Relaxed surfaces of YHfPd6 (P63/mmc)

Miller indices refer to the conventional cell with roughly a = 5.7 Å, c = 9.3 Å. A slab's termination, or an adsorbate's site, needn't be the most stable one. Unless it was free, the lattice is the bulk crystal's, which may come from another functional.

A (0001) slab (2 Hf, 12 Pd and 2 Y atoms), relaxed in r2SCAN with the first 8 atoms held:
16
Lattice="5.7007 0 0 -2.8504 4.937 0 0 0 22.3147" pbc="T T F"
Pd 0 1.653 6.409
Pd -1.418 4.11 6.409
Pd 1.418 4.11 6.409
Hf 2.85 1.646 6.6
Y 0 0 8.738
Pd 2.85 0 8.738
Pd -1.425 2.468 8.738
Pd 1.425 2.468 8.738
Pd 1.462 0.844 11.081
Pd 4.239 0.844 11.081
Pd 2.85 3.249 11.081
Hf 0 3.291 11.169
Pd -1.403 2.481 13.37
Pd 1.403 2.481 13.37
Pd 0 4.912 13.37
Y 0 0 13.462

A (0001) slab (2 Hf, 12 Pd and 2 Y atoms), relaxed in r2SCAN with the first 8 atoms held:
16
Lattice="5.7007 0 0 -2.8504 4.937 0 0 0 22.3147" pbc="T T F"
Y 0 0 6.373
Pd -1.395 2.486 6.475
Pd 1.395 2.486 6.475
Pd 0 4.902 6.475
Pd 1.48 0.855 8.738
Pd 4.221 0.855 8.738
Pd 2.85 3.228 8.738
Hf 0 3.291 8.738
Y 0 0 11.094
Pd -1.421 2.471 11.102
Pd 1.421 2.471 11.102
Pd 0 4.932 11.102
Hf 2.85 1.646 13.235
Pd 0 1.652 13.429
Pd -1.42 4.111 13.429
Pd 1.42 4.111 13.429

A (0001) slab with O added as an adsorbate (2 Hf, 1 O, 12 Pd and 2 Y atoms), relaxed in r2SCAN with the first 8 atoms held:
17
Lattice="5.7007 0 0 -2.8504 4.937 0 0 0 22.3147" pbc="T T F"
Y 0 0 6.373
Pd -1.395 2.486 6.475
Pd 1.395 2.486 6.475
Pd 0 4.902 6.475
Pd 1.48 0.855 8.738
Pd 4.221 0.855 8.738
Pd 2.85 3.228 8.738
Hf 0 3.291 8.738
Pd 2.849 0.004 11.073
Pd -1.383 2.493 11.079
Pd 1.427 2.465 11.073
Y 2.845 4.934 11.105
Hf 2.825 1.632 13.345
Pd 1.354 4.073 13.37
Pd -0.138 1.665 13.46
Pd -1.476 3.985 13.46
O 1.553 0.897 14.563

A (0001) slab with O added as an adsorbate (2 Hf, 1 O, 12 Pd and 2 Y atoms), relaxed in r2SCAN with the first 8 atoms held:
17
Lattice="5.7007 0 0 -2.8504 4.937 0 0 0 22.3147" pbc="T T F"
Y 0 0 6.373
Pd -1.395 2.486 6.475
Pd 1.395 2.486 6.475
Pd 0 4.902 6.475
Pd 1.48 0.855 8.738
Pd 4.221 0.855 8.738
Pd 2.85 3.228 8.738
Hf 0 3.291 8.738
Y 0.02 0.011 11.101
Pd -1.418 2.473 11.08
Pd 1.405 2.481 11.063
Pd 0 4.913 11.063
Hf 2.782 1.606 13.327
Pd 1.479 4.145 13.369
Pd 0.1 1.718 13.459
Pd -1.313 4.164 13.459
O 3.977 2.296 14.609

A (0001) slab with O added as an adsorbate (2 Hf, 1 O, 12 Pd and 2 Y atoms), relaxed in r2SCAN with the first 8 atoms held:
17
Lattice="5.7007 0 0 -2.8504 4.937 0 0 0 22.3147" pbc="T T F"
Y 0 0 6.373
Pd -1.395 2.486 6.475
Pd 1.395 2.486 6.475
Pd 0 4.902 6.475
Pd 1.48 0.855 8.738
Pd 4.221 0.855 8.738
Pd 2.85 3.228 8.738
Hf 0 3.291 8.738
Y 0 0 11.104
Pd -1.406 2.48 11.051
Pd 1.406 2.48 11.051
Pd 0 4.915 11.051
Hf 2.85 1.646 13.418
Pd 0 1.67 13.399
Pd -1.404 4.102 13.399
Pd 1.404 4.102 13.399
O 2.85 1.646 15.187
